Relaxed structures from a DFT study of Hacac adsorbed on Al/Rh-terminated RhAl(110)

They can include metastable forms and reference structures, such as a clean host or a free molecule. Learned potentials proposed many of the starting structures, and made any amorphous part.

A slab (Al32C5H8O2Rh32), relaxed in rev-vdW-DF2 with the first 32 atoms held:
79
Lattice="10.3569 0 0 -3.4523 9.7646 0 0 0 22.5" pbc="T T F"
Rh 0.863 1.221 6
Al 3.452 1.221 6
Rh 6.042 1.221 6
Al 8.631 1.221 6
Al 0 3.662 6
Rh 2.589 3.662 6
Al 5.178 3.662 6
Rh 7.768 3.662 6
Rh -0.863 6.103 6
Al 1.726 6.103 6
Rh 4.315 6.103 6
Al 6.905 6.103 6
Al -1.726 8.544 6
Rh 0.863 8.544 6
Al 3.452 8.544 6
Rh 6.042 8.544 6
Al 0 0 8.114
Rh 2.589 0 8.114
Al 5.178 0 8.114
Rh 7.768 0 8.114
Rh -0.863 2.441 8.114
Al 1.726 2.441 8.114
Rh 4.315 2.441 8.114
Al 6.905 2.441 8.114
Al -1.726 4.882 8.114
Rh 0.863 4.882 8.114
Al 3.452 4.882 8.114
Rh 6.042 4.882 8.114
Rh -2.589 7.324 8.114
Al 0 7.324 8.114
Rh 2.589 7.324 8.114
Al 5.179 7.324 8.114
Rh 0.845 1.225 10.206
Al 3.454 1.237 10.214
Rh 6.054 1.219 10.165
Rh 2.573 3.669 10.181
Al 5.17 3.676 10.235
Rh 7.796 3.651 10.196
Rh -0.85 6.086 10.172
Al 1.724 6.089 10.245
Rh 4.313 6.116 10.198
Al 6.897 6.101 10.23
Al -1.723 8.535 10.22
Rh 0.873 8.533 10.168
Al 8.626 1.219 10.28
Al -0.005 3.652 10.276
Al 3.451 8.534 10.254
Rh 6.012 8.563 10.27
Rh 2.647 0.007 12.194
Rh 4.287 2.464 12.232
Rh 6.026 4.918 12.243
Rh -2.559 7.279 12.2
Rh 2.576 7.307 12.241
Rh 0.844 4.866 12.275
Al 5.132 0.042 12.364
Rh 7.601 0.068 12.372
Rh 9.405 2.341 12.415
Al 1.715 2.458 12.41
Al 6.814 2.516 12.373
Al 3.454 4.887 12.441
Al -0.006 7.311 12.388
Al -3.317 9.74 12.405
Al 8.627 4.843 12.457
Al 5.232 7.338 12.737
O 0.077 0.208 14.311
C 9.427 1.31 14.361
C 8.087 0.684 14.469
O 5.291 8.07 14.466
C 4.313 9.06 14.506
H 6.527 9.114 14.632
H 2.647 7.692 14.764
H 7.321 1.348 14.886
C 3.064 8.607 15.223
H 2.284 9.382 15.24
H 0.425 2.666 15.373
C -0.572 2.231 15.513
H 9.06 3.054 15.578
H 3.34 8.352 16.262
H -0.587 1.667 16.465

A slab (Al32C5H8O2Rh32), relaxed in rev-vdW-DF2 with the first 32 atoms held:
79
Lattice="10.3569 0 0 -3.4523 9.7646 0 0 0 22.5" pbc="T T F"
Rh 0.863 1.221 6
Al 3.452 1.221 6
Rh 6.042 1.221 6
Al 8.631 1.221 6
Al 0 3.662 6
Rh 2.589 3.662 6
Al 5.178 3.662 6
Rh 7.768 3.662 6
Rh -0.863 6.103 6
Al 1.726 6.103 6
Rh 4.315 6.103 6
Al 6.905 6.103 6
Al -1.726 8.544 6
Rh 0.863 8.544 6
Al 3.452 8.544 6
Rh 6.042 8.544 6
Al 0 0 8.114
Rh 2.589 0 8.114
Al 5.178 0 8.114
Rh 7.768 0 8.114
Rh -0.863 2.441 8.114
Al 1.726 2.441 8.114
Rh 4.315 2.441 8.114
Al 6.905 2.441 8.114
Al -1.726 4.882 8.114
Rh 0.863 4.882 8.114
Al 3.452 4.882 8.114
Rh 6.042 4.882 8.114
Rh -2.589 7.324 8.114
Al 0 7.324 8.114
Rh 2.589 7.324 8.114
Al 5.179 7.324 8.114
Rh 0.889 1.21 10.205
Rh 6.025 1.236 10.202
Al 8.635 1.229 10.215
Rh 2.596 3.648 10.208
Al -0.006 3.662 10.236
Rh 7.757 3.668 10.182
Rh -0.883 6.108 10.165
Al 1.726 6.104 10.214
Rh 4.324 6.097 10.175
Al 6.898 6.096 10.243
Rh 6.052 8.537 10.175
Rh 0.858 8.568 10.226
Al 3.454 8.552 10.242
Al 3.453 1.213 10.287
Al 5.178 3.657 10.264
Al -1.735 8.54 10.255
Rh 7.829 0.02 12.211
Rh 9.476 2.436 12.229
Rh 0.836 4.931 12.208
Rh 2.613 7.278 12.215
Rh 6.034 4.875 12.266
Al -0.028 7.32 12.332
Rh 7.747 7.304 12.254
Al 0.025 0.009 12.421
Rh 2.591 0.004 12.36
Rh 4.28 2.341 12.374
Al 6.892 2.445 12.446
Al 3.469 4.857 12.386
Al 8.622 4.861 12.434
Al 5.181 7.327 12.409
Al 1.644 2.513 12.494
Al 1.871 9.756 12.591
C 3.465 2.012 14.356
O 2.193 2.831 14.36
O 1.678 9.34 14.391
C 2.977 0.597 14.505
C 0.406 9.28 14.727
H 2.017 0.488 15.03
H 1.606 2.591 15.115
H 0.424 7.164 15.148
H 4.584 3.565 15.377
H 5.258 1.924 15.544
C 4.327 2.505 15.503
C 0.003 8.097 15.558
H -1.086 8.004 15.655
H 3.796 2.371 16.469
H 0.448 8.229 16.561

A slab (Al32C5H8O2Rh32), relaxed in rev-vdW-DF2 with the first 32 atoms held:
79
Lattice="10.3569 0 0 -3.4523 9.7646 0 0 0 22.5" pbc="T T F"
Rh 0.863 1.221 6
Al 3.452 1.221 6
Rh 6.042 1.221 6
Al 8.631 1.221 6
Al 0 3.662 6
Rh 2.589 3.662 6
Al 5.178 3.662 6
Rh 7.768 3.662 6
Rh -0.863 6.103 6
Al 1.726 6.103 6
Rh 4.315 6.103 6
Al 6.905 6.103 6
Al -1.726 8.544 6
Rh 0.863 8.544 6
Al 3.452 8.544 6
Rh 6.042 8.544 6
Al 0 0 8.114
Rh 2.589 0 8.114
Al 5.178 0 8.114
Rh 7.768 0 8.114
Rh -0.863 2.441 8.114
Al 1.726 2.441 8.114
Rh 4.315 2.441 8.114
Al 6.905 2.441 8.114
Al -1.726 4.882 8.114
Rh 0.863 4.882 8.114
Al 3.452 4.882 8.114
Rh 6.042 4.882 8.114
Rh -2.589 7.324 8.114
Al 0 7.324 8.114
Rh 2.589 7.324 8.114
Al 5.179 7.324 8.114
Rh 0.83 1.231 10.23
Al 3.456 1.226 10.229
Rh 6.054 1.205 10.177
Rh 7.784 3.648 10.181
Rh 2.583 3.663 10.184
Al 5.169 3.663 10.237
Rh -0.848 6.095 10.171
Al 1.733 6.108 10.243
Rh 4.308 6.107 10.179
Al 6.9 6.099 10.22
Al -1.721 8.544 10.241
Rh 0.872 8.543 10.179
Rh 6.039 8.562 10.226
Al 8.634 1.22 10.294
Al 0.002 3.661 10.267
Al 3.453 8.542 10.264
Rh 2.624 0.016 12.222
Rh 4.302 2.445 12.245
Rh 6.036 4.893 12.231
Rh -2.564 7.261 12.21
Al 6.836 2.486 12.347
Rh 0.879 4.898 12.251
Rh 2.591 7.326 12.265
Rh 7.766 0.064 12.368
Al 1.724 2.447 12.424
Rh 9.443 2.463 12.408
Al 8.626 4.872 12.384
Al 0.009 7.337 12.41
Al 5.164 7.32 12.398
Al 5.199 0.01 12.454
Al 3.463 4.884 12.454
Al -3.366 9.672 12.542
O 6.526 9.527 14.31
C 8.664 0.275 14.375
C 8.688 1.763 14.471
H 7.727 2.232 14.718
H 0.492 0.913 15.043
C -0.545 2.488 14.95
H 8.752 4.354 15.222
H 0.18 4.5 15.226
O 0.602 1.887 15.307
H 4.342 8.272 15.284
C -0.668 3.867 15.523
C 4.396 9.354 15.458
H 3.373 9.752 15.501
H 4.887 9.528 16.435
H -0.65 3.777 16.624

A slab (Al32C5H8O2Rh32), relaxed in rev-vdW-DF2 with the first 32 atoms held:
79
Lattice="10.3569 0 0 -3.4523 9.7646 0 0 0 22.5" pbc="T T F"
Rh 0.863 1.221 6
Al 3.452 1.221 6
Rh 6.042 1.221 6
Al 8.631 1.221 6
Al 0 3.662 6
Rh 2.589 3.662 6
Al 5.178 3.662 6
Rh 7.768 3.662 6
Rh -0.863 6.103 6
Al 1.726 6.103 6
Rh 4.315 6.103 6
Al 6.905 6.103 6
Al -1.726 8.544 6
Rh 0.863 8.544 6
Al 3.452 8.544 6
Rh 6.042 8.544 6
Al 0 0 8.114
Rh 2.589 0 8.114
Al 5.178 0 8.114
Rh 7.768 0 8.114
Rh -0.863 2.441 8.114
Al 1.726 2.441 8.114
Rh 4.315 2.441 8.114
Al 6.905 2.441 8.114
Al -1.726 4.882 8.114
Rh 0.863 4.882 8.114
Al 3.452 4.882 8.114
Rh 6.042 4.882 8.114
Rh -2.589 7.324 8.114
Al 0 7.324 8.114
Rh 2.589 7.324 8.114
Al 5.179 7.324 8.114
Al 3.453 1.228 10.232
Rh 6.043 1.224 10.176
Rh 7.776 3.642 10.173
Rh 2.577 3.657 10.207
Al 5.176 3.665 10.233
Rh -0.857 6.097 10.175
Al 1.735 6.105 10.241
Rh 4.311 6.104 10.179
Al 6.896 6.096 10.227
Al -1.729 8.549 10.228
Rh 0.878 8.538 10.166
Al 3.455 8.544 10.231
Rh 6.048 8.553 10.21
Rh 0.842 1.23 10.252
Al 8.642 1.225 10.267
Al 0 3.655 10.272
Rh 4.325 2.452 12.237
Rh 0.877 4.918 12.248
Rh 6.027 4.878 12.239
Rh -2.576 7.291 12.215
Rh 2.595 7.336 12.25
Rh -0.828 9.754 12.197
Rh 4.295 9.764 12.224
Al 5.181 0.01 12.42
Al 6.894 2.455 12.425
Rh -0.874 2.559 12.388
Al 3.46 4.893 12.442
Al 8.582 4.899 12.359
Al 0.016 7.345 12.392
Al 5.171 7.304 12.405
Al 1.762 2.43 12.578
Al 6.913 9.721 12.6
O -3.373 9.618 14.438
O 1.265 2.231 14.481
C -0.172 2.691 14.46
H 0.537 4.767 14.53
H 1.221 1.245 14.643
C -0.122 4.071 15.093
H -1.127 4.517 15.14
C 9.492 0.416 15.229
C 9.319 1.767 15.203
H 4.622 8.597 15.341
H 8.507 2.216 15.78
C 5.217 9.231 16.028
H 0.284 3.995 16.119
H 5.864 8.555 16.607
H 4.532 9.754 16.707

A slab (Al32C5H8O2Rh32), relaxed in rev-vdW-DF2 with the first 32 atoms held:
79
Lattice="10.3569 0 0 -3.4523 9.7646 0 0 0 22.5" pbc="T T F"
Rh 0.863 1.221 6
Al 3.452 1.221 6
Rh 6.042 1.221 6
Al 8.631 1.221 6
Al 0 3.662 6
Rh 2.589 3.662 6
Al 5.178 3.662 6
Rh 7.768 3.662 6
Rh -0.863 6.103 6
Al 1.726 6.103 6
Rh 4.315 6.103 6
Al 6.905 6.103 6
Al -1.726 8.544 6
Rh 0.863 8.544 6
Al 3.452 8.544 6
Rh 6.042 8.544 6
Al 0 0 8.114
Rh 2.589 0 8.114
Al 5.178 0 8.114
Rh 7.768 0 8.114
Rh -0.863 2.441 8.114
Al 1.726 2.441 8.114
Rh 4.315 2.441 8.114
Al 6.905 2.441 8.114
Al -1.726 4.882 8.114
Rh 0.863 4.882 8.114
Al 3.452 4.882 8.114
Rh 6.042 4.882 8.114
Rh -2.589 7.324 8.114
Al 0 7.324 8.114
Rh 2.589 7.324 8.114
Al 5.179 7.324 8.114
Rh 0.857 1.227 10.146
Rh 6.008 1.228 10.221
Al 8.633 1.227 10.224
Rh 2.613 3.628 10.23
Al -0.003 3.668 10.25
Rh 7.759 3.666 10.18
Rh -0.861 6.109 10.182
Al 1.732 6.1 10.22
Rh 4.35 6.082 10.158
Al 6.923 6.102 10.25
Al -1.726 8.536 10.245
Al 3.466 8.537 10.226
Rh 6.054 8.538 10.182
Al 3.45 1.217 10.265
Al 5.189 3.647 10.271
Rh 0.865 8.536 10.256
Rh 7.791 0.005 12.222
Rh 9.455 2.455 12.237
Rh 0.875 4.941 12.24
Rh 2.726 7.218 12.202
Rh 2.436 0.131 12.273
Rh 6.066 4.876 12.261
Rh -2.54 7.321 12.261
Al 10.325 0.026 12.445
Al 6.911 2.436 12.426
Al 3.489 4.841 12.354
Al -1.691 4.9 12.449
Al 5.251 7.333 12.423
Al 1.827 9.647 12.438
Rh 4.3 2.357 12.452
Al 1.593 2.48 12.534
Al 0.068 7.417 12.577
O 0.854 8.731 13.846
C -0.151 9.757 14.188
C 4.07 1.259 14.382
C 3.545 2.574 14.523
O 2.093 2.656 14.537
H 1.834 3.6 14.679
H 5.05 1.118 14.863
H -1.47 8.355 15.18
H 3.878 4.593 15.259
H 5.256 3.494 15.442
C -0.98 9.319 15.379
C 4.161 3.554 15.488
H 1.691 0.296 15.594
H -0.332 9.217 16.27
H 3.826 3.322 16.515
